Relaxed point defects in CdZnTe2 (I-42d)

Each is one defect in a periodic cell, named by the atoms that it adds and removes. Nearby atoms may have rearranged, and its site needn't be the most stable one. Unless it was free, the lattice is the bulk crystal's, which may come from another functional.

As in place of one Te atom (AsCd12Te23Zn12, charge +1), relaxed in r2SCAN+rVV10:
48
Lattice="3.1607 -9.4821 -6.2378 3.1607 9.4821 -6.2378 9.4821 -3.1607 6.2378" pbc="T T T"
Cd 6.357 -3.147 -9.341
Te 4.678 -4.875 -7.904
Te 7.899 -1.252 -7.939
Te 4.802 1.44 -7.851
Zn 6.082 -6.613 -6.62
Cd 9.797 -2.778 -6.647
Zn 6.318 0.015 -6.235
Cd 9.499 3.209 -6.164
Zn 12.718 -0.004 -6.063
Zn 6.271 6.409 -6.085
Te 14.057 -4.75 -4.657
Te 4.952 -1.676 -4.745
Te 7.739 1.588 -4.679
Te 4.845 4.74 -4.675
Te 11.216 -1.585 -4.594
Te 7.238 -5.308 -4.454
As 5.418 -7.328 -4.414
Cd 3.196 -0.053 -3.275
Zn 6.423 -9.166 -3.154
Zn 6.291 3.168 -3.17
Cd 3.364 -6.321 -3.094
Zn 12.657 -3.181 -3.077
Cd 9.425 0.019 -3.091
Zn 12.663 3.153 -3.083
Cd 9.47 -6.424 -3.043
Zn 6.199 -3.277 -3.045
Te 4.767 1.639 -1.68
Te 11.052 -10.805 -1.575
Te 11.054 -4.623 -1.582
Te 7.885 -1.82 -1.629
Te 1.646 -1.707 -1.568
Te 11.043 1.743 -1.556
Te 7.899 4.558 -1.584
Te 4.667 -4.521 -1.352
Te 7.97 -8.071 -1.344
Cd 12.358 6.11 -0.321
Cd 6.308 -0.092 -0.065
Cd 12.662 -0.015 -0.064
Cd 12.605 -6.366 0
Zn 9.475 -3.184 -0.036
Zn 9.469 3.141 0.025
Te 10.917 -1.597 1.49
Te 7.983 1.56 1.493
Te 8.097 -4.71 1.61
Te 4.562 -1.479 1.636
Te 10.991 -7.918 1.681
Zn 9.484 0.014 2.988
Cd 6.32 -3.124 3.103

As in place of one Te atom (AsCd24Te47Zn24, charge -1), relaxed in r2SCAN+rVV10:
96
Lattice="-9.4821 -9.4821 -6.2378 9.4821 -9.4821 -6.2378 6.3214 -6.3214 12.4756" pbc="T T T"
Cd 0.16 -18.825 -12.325
As 1.758 -17.384 -10.92
Cd 0.16 -15.944 -9.513
Te 1.602 -20.358 -7.834
Te -4.745 -14.066 -7.792
Te 1.553 -14.091 -7.827
Cd 3.145 -22.1 -6.261
Zn 0.002 -18.961 -6.275
Cd -3.145 -15.812 -6.262
Cd 3.162 -15.8 -6.278
Zn 0.003 -12.662 -6.258
Zn -6.327 -12.619 -6.246
Zn 6.338 -12.63 -6.233
Cd 3.168 -9.487 -6.24
Te 4.899 -20.555 -4.679
Te 1.427 -17.387 -4.692
Te -1.43 -14.22 -4.677
Te 4.897 -14.223 -4.69
Te 1.416 -11.069 -4.685
Te -4.927 -11.043 -4.667
Te 7.773 -11.032 -4.715
Te -1.44 -7.904 -4.68
Te 4.908 -7.901 -4.687
Zn -6.446 -9.335 -3.265
Cd 3.163 -18.966 -3.125
Zn 0.003 -15.806 -3.129
Zn 6.317 -15.802 -3.121
Cd -3.184 -12.626 -3.139
Cd 3.167 -12.644 -3.126
Cd 9.478 -12.608 -3.124
Zn -0.006 -9.482 -3.123
Zn 6.359 -9.474 -3.128
Cd -3.197 -6.32 -3.117
Cd 3.169 -6.323 -3.123
Te -1.578 -17.226 -1.558
Te 4.746 -17.234 -1.555
Te 1.582 -14.382 -1.56
Te 7.906 -14.376 -1.568
Te -1.585 -10.908 -1.56
Te 4.751 -10.9 -1.574
Te -4.769 -8.077 -1.59
Te 1.577 -8.059 -1.559
Te 7.929 -8.026 -1.589
Te -1.587 -4.589 -1.569
Te 4.765 -23.582 -1.531
Zn 3.196 -22.121 0.001
Cd 0.008 -18.967 0.004
Cd 6.315 -19.004 0.003
Zn 3.161 -15.812 0.004
Zn 9.476 -15.807 0.001
Cd -0.006 -12.646 0.004
Cd 6.324 -12.641 -0.004
Zn -3.191 -9.477 -0.018
Zn 3.164 -9.49 -0.005
Cd -0.011 -6.319 0.002
Te 8.068 -11.056 1.55
Te 4.612 -20.574 1.593
Te 1.738 -17.388 1.571
Te 8.057 -17.397 1.558
Te -1.738 -14.225 1.573
Te 4.58 -14.219 1.562
Te 10.912 -14.224 1.555
Te 1.74 -11.065 1.565
Te -1.747 -7.915 1.558
Te 4.587 -7.899 1.554
Te 1.733 -4.732 1.553
Zn 3.173 -18.983 3.119
Zn 9.482 -18.989 3.126
Cd 6.319 -15.814 3.115
Cd 12.657 -15.794 3.138
Zn 3.139 -12.663 3.143
Zn -3.171 -12.648 3.148
Zn 9.488 -12.638 3.115
Cd -0.021 -9.505 3.138
Cd 6.325 -9.488 3.115
Zn 3.155 -6.316 3.115
Cd 0.001 -15.811 3.154
Te 4.736 -17.539 4.682
Te 11.065 -17.544 4.675
Te 1.55 -14.053 4.706
Te 7.901 -14.067 4.674
Te -1.567 -11.253 4.705
Te 4.737 -11.22 4.678
Te 11.07 -11.222 4.682
Te 1.579 -7.749 4.674
Te 4.74 -4.897 4.68
Cd 3.125 -15.809 6.232
Zn 6.317 -12.647 6.242
Zn 6.32 -6.321 6.244
Cd 3.135 -9.503 6.257
Zn -0.133 -12.786 6.372
Te 1.393 -11.087 7.783
Te 7.741 -11.059 7.801
Te 4.89 -7.907 7.792
Zn 6.324 -9.469 9.371
Te 7.871 -8.037 10.938

As in place of one Te atom (AsCd24Te47Zn24, atomic moments summing to 0.6 μB), relaxed in r2SCAN+rVV10:
96
Lattice="-9.4821 -9.4821 -6.2378 9.4821 -9.4821 -6.2378 6.3214 -6.3214 12.4756" pbc="T T T"
Cd 0.131 -18.84 -12.317
As 1.772 -17.373 -10.918
Cd 0.127 -15.935 -9.515
Te 1.598 -20.357 -7.83
Te -4.741 -14.066 -7.796
Te 1.563 -14.103 -7.841
Cd -3.146 -15.807 -6.26
Cd 3.161 -15.798 -6.26
Zn -0.004 -12.666 -6.263
Zn -6.318 -12.625 -6.243
Zn 6.335 -12.638 -6.241
Te 4.896 -20.549 -4.68
Te 1.425 -17.385 -4.69
Te -1.43 -14.222 -4.681
Te 4.901 -14.218 -4.686
Te 1.418 -11.077 -4.696
Te -4.916 -11.048 -4.67
Te 7.767 -11.037 -4.709
Te -1.435 -7.905 -4.685
Te 4.906 -7.899 -4.689
Zn -6.442 -9.358 -3.256
Cd 3.161 -18.963 -3.122
Zn 0.002 -15.8 -3.128
Zn 6.317 -15.804 -3.119
Cd -3.179 -12.628 -3.141
Cd 3.161 -12.642 -3.122
Cd 9.482 -12.619 -3.126
Zn -0.002 -9.485 -3.13
Zn 6.347 -9.472 -3.129
Cd -3.184 -6.323 -3.126
Cd 3.169 -6.321 -3.121
Te -1.575 -17.225 -1.562
Te 4.746 -17.234 -1.554
Te 1.583 -14.382 -1.562
Te 7.905 -14.373 -1.567
Te -1.582 -10.909 -1.567
Te 4.75 -10.9 -1.574
Te -4.78 -8.067 -1.597
Te 1.579 -8.062 -1.566
Te 7.931 -8.033 -1.59
Te -1.582 -4.587 -1.572
Te 4.776 -23.573 -1.525
Zn 3.191 -22.119 0.002
Cd 0.007 -18.963 -0.001
Cd 6.315 -18.996 0.001
Zn -3.16 -15.802 -0.004
Zn 3.16 -15.809 0.002
Zn 9.48 -15.807 -0.003
Cd -6.329 -12.624 -0.024
Cd -0.002 -12.647 -0.002
Cd 6.318 -12.64 -0.001
Zn -3.187 -9.484 -0.025
Zn 3.164 -9.487 -0.007
Zn 9.482 -9.482 -0.027
Cd -0.004 -6.324 -0.002
Te 4.592 -7.901 1.548
Te 4.608 -20.566 1.588
Te 1.743 -17.392 1.564
Te 8.054 -17.388 1.554
Te -1.736 -14.226 1.566
Te 4.576 -14.22 1.563
Te 10.915 -14.219 1.555
Te 1.74 -11.066 1.56
Te 8.064 -11.058 1.551
Te -1.752 -7.913 1.552
Te 1.735 -4.733 1.55
Zn 3.171 -18.976 3.12
Zn 9.478 -18.978 3.115
Cd 0.008 -15.811 3.136
Cd 6.316 -15.807 3.117
Cd 12.658 -15.798 3.132
Zn 3.143 -12.656 3.14
Zn -3.163 -12.647 3.138
Zn 9.488 -12.635 3.116
Cd -0.015 -9.504 3.13
Cd 6.325 -9.483 3.115
Zn 3.164 -6.315 3.109
Te 4.738 -17.539 4.679
Te 11.064 -17.543 4.673
Te 1.55 -14.055 4.704
Te 7.901 -14.063 4.673
Te -1.568 -11.249 4.704
Te 4.741 -11.218 4.676
Te 11.072 -11.22 4.681
Te 1.581 -7.744 4.666
Te 4.742 -4.893 4.674
Cd 3.134 -15.81 6.229
Cd 9.483 -15.804 6.235
Zn 6.32 -12.642 6.242
Cd 3.142 -9.498 6.241
Zn -0.117 -12.772 6.371
Te 1.4 -11.081 7.785
Te 7.745 -11.052 7.805
Te 4.892 -7.902 7.788
Zn 6.324 -9.462 9.368
Te 7.881 -8.02 10.952

Li in place of one Zn atom (Cd12LiTe24Zn11, charge +1), relaxed in r2SCAN+rVV10:
48
Lattice="3.1607 -9.4821 -6.2378 3.1607 9.4821 -6.2378 9.4821 -3.1607 6.2378" pbc="T T T"
Cd 6.389 -3.178 -9.496
Cd 6.283 3.14 -9.381
Te 7.985 -1.544 -7.933
Te 4.597 1.509 -7.927
Te 4.824 -4.87 -7.819
Li 6.27 -0.044 -6.763
Cd 9.478 -3.257 -6.356
Zn 12.643 -0.002 -6.234
Zn 6.324 6.3 -6.205
Zn 6.24 -6.226 -6.059
Te 11.129 -1.588 -4.801
Te 4.854 -7.919 -4.657
Te 14.052 -4.752 -4.713
Te 4.924 4.628 -4.748
Te 7.742 -4.644 -4.61
Te 7.246 1.038 -4.457
Te 5.34 -1.08 -4.401
Zn 12.621 -3.084 -3.263
Zn 6.31 -9.553 -3.2
Cd 9.484 -6.288 -3.13
Cd 9.489 -0.118 -3.064
Zn 12.641 3.12 -3.099
Cd 9.429 6.337 -3.087
Zn 6.474 -3.03 -2.968
Zn 6.172 3.059 -3.044
Cd 3.191 0.085 -2.883
Te 4.706 -4.512 -1.654
Te 11.053 -10.91 -1.553
Te 7.905 -8.11 -1.624
Te 11.048 -4.47 -1.597
Te 11.015 1.719 -1.599
Te 7.898 4.476 -1.644
Te 1.584 -1.775 -1.548
Te 8.023 -1.752 -1.324
Te 4.692 1.823 -1.303
Cd 12.377 -6.514 -0.374
Cd 6.659 -6.001 -0.393
Cd 12.577 -0.015 -0.043
Zn 9.479 3.154 -0.022
Cd 12.633 6.307 -0.011
Cd 6.381 0.047 0.073
Zn 9.586 -3.194 0.194
Te 10.909 -7.872 1.536
Te 4.626 -1.593 1.51
Te 8.051 -4.751 1.639
Te 8.111 1.615 1.619
Te 10.992 -1.58 1.675
Zn 9.502 -0.008 3.165

Li in place of one Zn atom (Cd24LiTe48Zn23, charge -1), relaxed in r2SCAN+rVV10:
96
Lattice="-9.4821 -9.4821 -6.2378 9.4821 -9.4821 -6.2378 6.3214 -6.3214 12.4756" pbc="T T T"
Te 1.741 -17.391 -10.908
Cd -0.039 -15.821 -9.347
Te 1.597 -20.392 -7.822
Te -4.751 -14.065 -7.801
Te 1.583 -14.085 -7.798
Cd 3.145 -15.825 -6.188
Zn 0.003 -12.667 -6.236
Zn 6.325 -12.631 -6.228
Cd 3.145 -9.505 -6.238
Cd 9.469 -9.48 -6.22
Te 4.884 -20.55 -4.677
Te 1.426 -17.379 -4.663
Te -1.418 -14.241 -4.672
Te 4.908 -14.215 -4.681
Te -4.87 -11.069 -4.706
Te 1.418 -11.082 -4.669
Te 7.736 -11.061 -4.669
Te -1.434 -7.906 -4.666
Te 4.867 -7.908 -4.714
Cd 3.149 -18.929 -3.127
Zn 0.052 -15.814 -3.119
Zn 6.323 -15.792 -3.108
Cd -3.156 -12.668 -3.128
Cd 3.172 -12.644 -3.106
Cd 9.523 -12.631 -3.117
Zn -6.316 -9.531 -3.127
Zn -0.003 -9.493 -3.116
Zn 6.312 -9.434 -3.126
Cd -3.177 -6.33 -3.101
Cd 3.157 -6.325 -3.125
Te 4.734 -23.55 -1.558
Te -1.576 -17.226 -1.569
Te 7.904 -14.368 -1.564
Te -1.589 -10.912 -1.559
Te 4.746 -10.905 -1.567
Te -4.755 -8.06 -1.564
Te 1.58 -8.069 -1.561
Te 7.881 -8.057 -1.585
Te -1.588 -4.583 -1.558
Te 4.756 -17.224 -1.542
Te 1.578 -14.361 -1.535
Cd 6.329 -18.961 0.003
Zn 3.153 -15.809 0.003
Zn 9.477 -15.79 0.003
Cd -0.001 -12.638 0.009
Cd 6.33 -12.633 0.036
Zn -3.18 -9.486 -0.002
Zn 3.174 -9.486 0.004
Li 9.471 -9.493 -0.007
Cd -0.012 -6.334 -0.006
Cd 6.34 -6.344 -0.035
Zn 3.16 -3.165 -0.004
Te 4.583 -20.533 1.538
Te 1.734 -4.766 1.535
Te 1.724 -17.39 1.559
Te 8.066 -17.385 1.565
Te -1.741 -14.228 1.559
Te 4.569 -14.239 1.564
Te 10.9 -14.219 1.57
Te 1.74 -11.059 1.57
Te 8.045 -11.086 1.578
Te -1.751 -7.907 1.563
Te 4.597 -7.911 1.569
Zn 3.155 -18.972 3.112
Zn 9.474 -18.974 3.132
Cd -0.011 -15.811 3.12
Cd 6.317 -15.811 3.117
Cd 12.628 -15.798 3.113
Zn -3.172 -12.642 3.112
Zn 3.16 -12.65 3.127
Zn 9.424 -12.65 3.122
Cd -0.005 -9.482 3.122
Cd 6.336 -9.528 3.116
Zn 3.168 -6.331 3.112
Te 4.748 -17.559 4.671
Te 11.061 -17.544 4.678
Te 1.572 -14.074 4.679
Te 7.887 -14.096 4.704
Te -1.584 -11.225 4.676
Te 4.716 -11.22 4.705
Te 11.053 -11.227 4.659
Te 1.574 -7.74 4.679
Te 4.745 -4.916 4.684
Cd 3.172 -15.811 6.223
Zn -0.013 -12.655 6.244
Zn 6.31 -12.651 6.246
Zn 12.625 -12.633 6.226
Cd 3.14 -9.484 6.249
Cd 9.478 -9.489 6.218
Zn 6.33 -6.337 6.23
Cd 3.135 -3.151 6.197
Te 1.412 -11.071 7.804
Te 7.735 -11.061 7.796
Te 4.888 -7.9 7.795
Zn 6.311 -9.481 9.356
Te 7.887 -8.06 10.923

Cu in place of one Zn atom (Cd24CuTe48Zn23, charge -1), relaxed in r2SCAN+rVV10:
96
Lattice="-9.4821 -9.4821 -6.2378 9.4821 -9.4821 -6.2378 6.3214 -6.3214 12.4756" pbc="T T T"
Te 1.737 -17.388 -10.905
Cd -0.044 -15.838 -9.325
Te 1.544 -20.342 -7.759
Te -4.738 -14.068 -7.793
Te 1.58 -14.084 -7.796
Cd 3.127 -15.835 -6.188
Zn 0.005 -12.657 -6.236
Zn 6.329 -12.63 -6.226
Cd -3.162 -9.489 -6.236
Cd 3.158 -9.482 -6.239
Cd 9.472 -9.481 -6.22
Te 4.889 -20.55 -4.679
Te 1.382 -17.43 -4.72
Te -1.417 -14.237 -4.677
Te 4.898 -14.219 -4.688
Te -4.893 -11.065 -4.681
Te 1.425 -11.067 -4.676
Te 7.745 -11.064 -4.664
Te -1.431 -7.902 -4.667
Te 4.894 -7.902 -4.692
Cd 3.135 -18.926 -3.153
Zn 0.044 -15.841 -3.146
Zn 6.325 -15.79 -3.12
Cd -3.154 -12.662 -3.132
Cd 3.174 -12.64 -3.109
Cd 9.531 -12.614 -3.091
Zn -6.344 -9.521 -3.095
Zn 0.001 -9.488 -3.115
Zn 6.343 -9.44 -3.102
Cd -3.175 -6.327 -3.102
Cd 3.164 -6.322 -3.122
Te 4.74 -23.552 -1.561
Te -1.579 -17.229 -1.571
Te 4.753 -17.229 -1.561
Te 1.582 -14.38 -1.561
Te 7.904 -14.371 -1.566
Te -1.584 -10.912 -1.561
Te 4.754 -10.909 -1.565
Te -4.753 -8.054 -1.561
Te 1.585 -8.064 -1.556
Te -1.585 -4.583 -1.557
Te 7.94 -8.11 -1.525
Cd 6.321 -18.963 0.002
Zn 3.165 -15.806 -0.006
Zn 9.48 -15.793 -0.001
Cd 0.006 -12.65 -0.005
Cd 6.353 -12.619 0.041
Cd 12.613 -12.614 -0.048
Zn -3.178 -9.487 -0.006
Zn 3.184 -9.485 0.002
Cu 9.481 -9.486 -0.002
Cd 6.359 -6.36 -0.042
Cd -0.004 -6.325 0.001
Zn 3.163 -3.165 0
Te 8.099 -11.028 1.514
Te 4.586 -20.543 1.552
Te 1.734 -17.385 1.555
Te 8.065 -17.385 1.562
Te -1.738 -14.229 1.554
Te 4.58 -14.228 1.558
Te 10.906 -14.217 1.559
Te 1.743 -11.064 1.56
Te -1.745 -7.907 1.557
Te 4.6 -7.906 1.568
Te 1.736 -4.751 1.553
Zn 3.159 -18.968 3.116
Zn 9.473 -18.975 3.134
Cd -0.005 -15.808 3.117
Cd 6.32 -15.806 3.118
Cd 12.629 -15.795 3.109
Zn 3.159 -12.652 3.126
Zn -3.167 -12.643 3.11
Zn 9.432 -12.623 3.089
Cd -0.001 -9.484 3.117
Cd 6.356 -9.531 3.089
Zn 3.172 -6.328 3.116
Te 4.744 -17.546 4.679
Te 11.064 -17.541 4.678
Te 1.573 -14.072 4.683
Te 7.896 -14.073 4.684
Te -1.585 -11.221 4.674
Te 4.729 -11.217 4.687
Te 11.059 -11.224 4.655
Te 1.579 -7.744 4.677
Te 4.743 -4.903 4.684
Zn -0.018 -12.652 6.244
Zn 6.312 -12.648 6.239
Zn 12.632 -12.632 6.224
Cd 3.149 -9.487 6.242
Cd 9.484 -9.488 6.218
Zn 6.324 -6.337 6.228
Te 1.414 -11.068 7.8
Te 7.739 -11.062 7.795
Te 4.889 -7.904 7.797
Zn 6.316 -9.482 9.359
Te 7.895 -8.057 10.922

Cu in place of one Zn atom (Cd24CuTe48Zn23, charge +1), relaxed in r2SCAN+rVV10:
96
Lattice="-9.4821 -9.4821 -6.2378 9.4821 -9.4821 -6.2378 6.3214 -6.3214 12.4756" pbc="T T T"
Te 1.737 -17.385 -10.92
Cd -0.018 -15.819 -9.349
Te -4.729 -14.082 -7.778
Te 1.576 -14.074 -7.793
Te 1.532 -20.359 -7.75
Cd -3.132 -15.825 -6.239
Cd 3.142 -15.816 -6.214
Zn 0.001 -12.65 -6.225
Zn -6.314 -12.646 -6.231
Zn 6.316 -12.647 -6.246
Cd -3.165 -9.486 -6.224
Cd 3.16 -9.486 -6.225
Te 4.881 -20.537 -4.681
Te 1.362 -17.406 -4.71
Te -1.423 -14.227 -4.668
Te 4.893 -14.218 -4.674
Te -4.901 -11.067 -4.661
Te 1.424 -11.064 -4.665
Te 7.741 -11.069 -4.677
Te -1.428 -7.906 -4.664
Te 4.906 -7.902 -4.66
Cd 3.132 -18.946 -3.139
Zn 0.015 -15.807 -3.111
Zn 6.322 -15.803 -3.122
Cd -3.16 -12.652 -3.11
Cd 3.163 -12.642 -3.106
Cd 9.506 -12.642 -3.115
Zn -6.35 -9.502 -3.095
Zn -0.002 -9.486 -3.103
Zn 6.347 -9.478 -3.089
Cd -3.167 -6.322 -3.109
Cd 3.16 -6.321 -3.102
Te 4.736 -23.548 -1.564
Te -1.578 -17.228 -1.556
Te 4.735 -17.223 -1.561
Te 7.902 -14.375 -1.559
Te -1.583 -10.912 -1.555
Te -4.754 -8.062 -1.555
Te -1.579 -4.587 -1.557
Te 1.587 -14.384 -1.544
Te 4.748 -10.901 -1.542
Te 1.583 -8.063 -1.548
Te 7.949 -8.085 -1.505
Cd 6.319 -18.967 0.002
Zn 3.166 -15.806 0.016
Zn 9.486 -15.799 0.003
Cd -0.004 -12.643 0.01
Cd 6.341 -12.636 0.028
Cd 12.618 -12.626 -0.016
Zn -3.163 -9.484 0.001
Zn 3.166 -9.476 0.02
Cu 9.484 -9.485 0.021
Cd 0 -6.322 0.004
Te 8.113 -11.033 1.528
Te 4.575 -20.546 1.558
Te 1.743 -17.385 1.576
Te 8.057 -17.381 1.563
Te -1.739 -14.229 1.558
Te 4.593 -14.224 1.576
Te 10.901 -14.213 1.561
Te 1.737 -11.065 1.569
Te -1.737 -7.904 1.561
Te 4.603 -7.904 1.574
Te 1.745 -4.749 1.558
Zn 3.156 -18.975 3.134
Zn 9.475 -18.972 3.124
Cd -0.007 -15.805 3.123
Cd 6.32 -15.814 3.135
Cd 12.637 -15.8 3.109
Zn -3.167 -12.646 3.11
Zn 3.156 -12.646 3.131
Zn 9.455 -12.642 3.119
Cd 0.002 -9.478 3.125
Cd 6.352 -9.506 3.106
Zn 3.169 -6.32 3.126
Te 4.738 -17.549 4.693
Te 11.055 -17.534 4.677
Te 1.578 -14.074 4.686
Te 7.895 -14.064 4.696
Te -1.59 -11.216 4.672
Te 4.749 -11.221 4.679
Te 11.046 -11.21 4.675
Te 1.583 -7.744 4.682
Te 4.735 -4.891 4.686
Zn -0.006 -12.639 6.232
Zn 12.632 -12.647 6.231
Cd 3.162 -9.479 6.24
Zn 6.312 -6.32 6.236
Zn 6.316 -12.64 6.257
Cd 9.476 -9.475 6.253
Te 1.42 -11.065 7.798
Te 7.748 -11.065 7.812
Te 4.895 -7.901 7.796
Zn 6.317 -9.479 9.36
Te 7.906 -8.069 10.92
Cd 6.321 -6.328 12.467

Cu in place of one Zn atom (Cd24CuTe48Zn23, atomic moments summing to 0.7 μB), relaxed in r2SCAN+rVV10:
96
Lattice="-9.4821 -9.4821 -6.2378 9.4821 -9.4821 -6.2378 6.3214 -6.3214 12.4756" pbc="T T T"
Te 1.739 -17.383 -10.921
Cd -0.018 -15.814 -9.356
Te 1.536 -20.357 -7.776
Te -4.731 -14.082 -7.785
Te 1.576 -14.077 -7.795
Cd -3.13 -15.833 -6.248
Cd 3.128 -15.831 -6.215
Zn 0.002 -12.652 -6.232
Zn 6.32 -12.645 -6.241
Cd -3.165 -9.488 -6.23
Cd 3.16 -9.485 -6.23
Cd 9.479 -9.484 -6.236
Te 4.881 -20.544 -4.686
Te 1.34 -17.411 -4.707
Te -1.421 -14.23 -4.673
Te 4.889 -14.227 -4.682
Te -4.899 -11.068 -4.672
Te 1.422 -11.064 -4.67
Te 7.743 -11.072 -4.675
Te -1.43 -7.907 -4.666
Te 4.909 -7.904 -4.664
Cd 3.126 -18.951 -3.145
Zn 0.011 -15.819 -3.115
Zn 6.323 -15.802 -3.123
Cd -3.159 -12.656 -3.121
Cd 3.165 -12.641 -3.11
Cd 9.515 -12.643 -3.115
Zn -6.347 -9.505 -3.106
Zn -0.004 -9.487 -3.107
Zn 6.356 -9.467 -3.096
Cd -3.171 -6.326 -3.112
Cd 3.158 -6.321 -3.11
Te 4.737 -23.551 -1.563
Te -1.587 -17.228 -1.554
Te 4.733 -17.23 -1.569
Te 1.583 -14.383 -1.552
Te 7.901 -14.375 -1.562
Te -1.585 -10.915 -1.558
Te 4.752 -10.899 -1.552
Te -4.755 -8.061 -1.56
Te 1.582 -8.064 -1.553
Te -1.583 -4.589 -1.558
Te 7.967 -8.075 -1.522
Cd 6.318 -18.969 0
Zn 3.164 -15.807 0.007
Zn 9.481 -15.803 -0.001
Cd -0.002 -12.646 0.003
Cd 6.351 -12.625 0.029
Cd 12.61 -12.626 -0.027
Zn -3.17 -9.486 -0.005
Zn 3.169 -9.479 0.013
Cu 9.483 -9.499 -0.002
Cd -0.002 -6.326 0.002
Zn 3.166 -3.167 0.003
Te 8.115 -11.025 1.544
Te 4.576 -20.544 1.552
Te 1.74 -17.388 1.569
Te 8.057 -17.385 1.561
Te -1.74 -14.228 1.558
Te 4.59 -14.22 1.566
Te 10.899 -14.219 1.558
Te 1.74 -11.067 1.564
Te -1.741 -7.908 1.558
Te 4.598 -7.905 1.571
Te 1.742 -4.755 1.552
Zn 3.16 -18.974 3.13
Zn 9.474 -18.976 3.125
Cd -0.007 -15.807 3.122
Cd 6.32 -15.811 3.127
Cd 12.635 -15.799 3.109
Zn -3.168 -12.644 3.111
Zn 3.156 -12.649 3.13
Zn 9.443 -12.647 3.109
Cd 0.001 -9.483 3.121
Cd 6.347 -9.512 3.109
Zn 3.168 -6.325 3.124
Te 4.741 -17.546 4.687
Te 11.056 -17.538 4.676
Te 1.576 -14.074 4.684
Te 7.893 -14.073 4.696
Te -1.589 -11.217 4.67
Te 4.738 -11.221 4.683
Te 11.047 -11.223 4.666
Te 1.58 -7.746 4.679
Te 4.735 -4.893 4.684
Zn -0.011 -12.644 6.233
Zn 6.31 -12.646 6.249
Zn 12.632 -12.644 6.228
Cd 3.154 -9.486 6.241
Cd 9.478 -9.482 6.239
Zn 6.313 -6.323 6.235
Te 1.415 -11.068 7.797
Te 7.742 -11.064 7.803
Te 4.891 -7.904 7.795
Zn 6.315 -9.482 9.36
Te 7.9 -8.066 10.92

Bi in place of one Te atom (BiCd12Te23Zn12, charge +3), relaxed in r2SCAN+rVV10:
48
Lattice="3.1607 -9.4821 -6.2378 3.1607 9.4821 -6.2378 9.4821 -3.1607 6.2378" pbc="T T T"
Bi 7.353 0.926 -9.885
Cd 6.179 -3.306 -9.528
Zn 9.941 -0.157 -8.882
Te 4.855 1.306 -8.088
Te 7.788 -1.437 -7.96
Te 4.655 -4.919 -7.801
Zn 6.671 -5.937 -6.626
Cd 9.67 -3.316 -6.194
Zn 6.296 -0.007 -6.234
Zn 6.272 6.411 -6.191
Cd 15.629 -3.341 -6.133
Cd 9.535 3.219 -6.122
Te 13.835 -4.953 -4.756
Te 11.228 -1.538 -4.76
Te 7.744 1.578 -4.772
Te 4.908 4.705 -4.756
Te 7.739 -4.684 -4.669
Te 4.855 -1.525 -4.697
Zn 12.522 -3.267 -3.269
Cd 9.561 -6.309 -3.208
Zn 6.329 -3.015 -3.161
Cd 9.452 -0.007 -3.207
Zn 6.304 3.102 -3.209
Cd 3.097 0.031 -3.145
Cd 3.065 -5.783 -2.728
Te 11.059 1.732 -1.709
Te 7.901 4.539 -1.702
Te 11.032 -4.561 -1.583
Te 7.918 -1.677 -1.595
Te 4.762 1.694 -1.609
Te 11.168 -10.925 -1.517
Te 1.573 -1.662 -1.509
Te 8.092 -7.906 -1.392
Te 4.918 -4.366 -1.382
Zn 9.455 -3.133 -0.057
Cd 12.588 0.114 -0.069
Zn 9.355 2.981 -0.146
Zn 9.641 -9.498 0.036
Cd 12.647 -6.242 -0.036
Cd 6.315 -0.024 -0.011
Te 10.965 -1.579 1.431
Te 8.032 1.489 1.54
Te 10.966 -7.831 1.574
Te 8.099 -4.641 1.592
Te 4.53 -1.482 1.607
Zn 9.522 -0.085 3.037
Zn 9.509 -6.224 3.127
Cd 6.349 -3.086 3.144

Bi in place of one Te atom (BiCd12Te23Zn12, charge +2, atomic moments summing to 2.1 μB), loosely relaxed in r2SCAN+rVV10:
48
Lattice="3.1607 -9.4821 -6.2378 3.1607 9.4821 -6.2378 9.4821 -3.1607 6.2378" pbc="T T T"
Cd 6.336 -3.175 -9.381
Cd 6.234 3.228 -9.312
Zn 9.57 -0.127 -9.247
Te 4.708 -4.876 -7.819
Te 7.869 -1.443 -7.776
Te 4.739 1.41 -7.815
Zn 6.416 -6.202 -6.373
Cd 9.501 -3.178 -6.235
Zn 6.315 0.021 -6.221
Zn 12.643 -0.001 -6.206
Cd 9.474 3.164 -6.223
Zn 6.306 6.3 -6.215
Bi 4.978 -7.888 -4.655
Te 14.049 -4.753 -4.663
Te 4.893 -1.569 -4.687
Te 11.208 -1.577 -4.683
Te 7.745 1.583 -4.679
Te 4.891 4.715 -4.683
Te 7.731 -4.748 -4.647
Cd 9.509 -6.331 -3.119
Zn 12.621 -3.159 -3.121
Zn 6.312 -3.131 -3.117
Cd 3.151 0.009 -3.15
Cd 9.474 0.002 -3.125
Zn 6.333 3.163 -3.131
Zn 12.619 3.185 -3.097
Cd 9.497 6.297 -3.104
Te 11.059 -10.863 -1.571
Te 7.905 -8.045 -1.555
Te 4.744 -4.581 -1.568
Te 11.051 -4.572 -1.57
Te 1.61 -1.73 -1.555
Te 7.901 -1.73 -1.57
Te 4.748 1.71 -1.574
Te 11.065 1.731 -1.575
Te 7.898 4.581 -1.563
Cd 12.533 6.244 -0.087
Cd 12.64 -6.283 -0.006
Zn 9.472 -3.151 -0.014
Cd 6.35 0.001 -0.001
Cd 12.632 0.001 -0.011
Zn 9.486 3.142 -0.025
Te 10.893 -7.858 1.54
Te 8.062 -4.734 1.544
Te 4.603 -1.593 1.542
Te 10.907 -1.584 1.536
Te 8.069 1.589 1.551
Zn 9.495 -0.006 3.085
